Relaxed crystal structures

Re5PtB (Cmcm), relaxed in r2SCAN:
{"group": "Cmcm", "cell": {"a": 2.837, "b": 9.206, "c": 14.391}, "sites": [["Pt", "4a", 0, 0, 0], ["Re", "4c", 0, 0.8318, 0.25], ["Re", "8f", 0, 0.2712, 0.0839], ["Re", "8f", 0, 0.5411, 0.1581], ["B", "4c", 0, 0.1534, 0.25]]}

W3CoB3 (Cmcm), relaxed in revTPSS:
{"group": "Cmcm", "cell": {"a": 3.16, "b": 8.381, "c": 10.693}, "sites": [["Co", "4a", 0, 0, 0], ["W", "4c", 0, 0.0016, 0.25], ["W", "8f", 0, 0.2888, 0.1064], ["B", "4c", 0, 0.7092, 0.25], ["B", "8f", 0, 0.585, 0.1021]]}

Re3CoB3 (Cmcm), relaxed in r2SCAN:
{"group": "Cmcm", "cell": {"a": 3.134, "b": 8.366, "c": 10.526}, "sites": [["Co", "4a", 0, 0, 0], ["Re", "4c", 0, 0.0026, 0.25], ["Re", "8f", 0, 0.287, 0.1113], ["B", "4c", 0, 0.7079, 0.25], ["B", "8f", 0, 0.5885, 0.0996]]}

VW2CoB3 (Cmcm), relaxed in r2SCAN:
{"group": "Cmcm", "cell": {"a": 3.131, "b": 8.298, "c": 10.592}, "sites": [["Co", "4a", 0, 0, 0], ["V", "4c", 0, 0.0012, 0.25], ["W", "8f", 0, 0.2906, 0.1068], ["B", "4c", 0, 0.7054, 0.25], ["B", "8f", 0, 0.5828, 0.107]]}

W2ReFeB3 (Cmcm), relaxed in r2SCAN:
{"group": "Cmcm", "cell": {"a": 3.106, "b": 8.484, "c": 10.822}, "sites": [["Fe", "4a", 0, 0, 0], ["Re", "4c", 0, 0.0032, 0.25], ["W", "8f", 0, 0.2903, 0.1081], ["B", "4c", 0, 0.7119, 0.25], ["B", "8f", 0, 0.5901, 0.1061]]}

W3BeB3 (Cmcm), relaxed in r2SCAN:
{"group": "Cmcm", "cell": {"a": 3.175, "b": 8.294, "c": 10.594}, "sites": [["Be", "4a", 0, 0, 0], ["W", "4c", 0, 0.0123, 0.25], ["W", "8f", 0, 0.2986, 0.105], ["B", "4c", 0, 0.717, 0.25], ["B", "8f", 0, 0.5922, 0.1007]]}

TaW2CoB3 (Cmcm), relaxed in r2SCAN:
{"group": "Cmcm", "cell": {"a": 3.202, "b": 8.499, "c": 10.754}, "sites": [["Co", "4a", 0, 0, 0], ["Ta", "4c", 0, 0, 0.25], ["W", "8f", 0, 0.2897, 0.1037], ["B", "4c", 0, 0.7091, 0.25], ["B", "8f", 0, 0.5868, 0.1012]]}
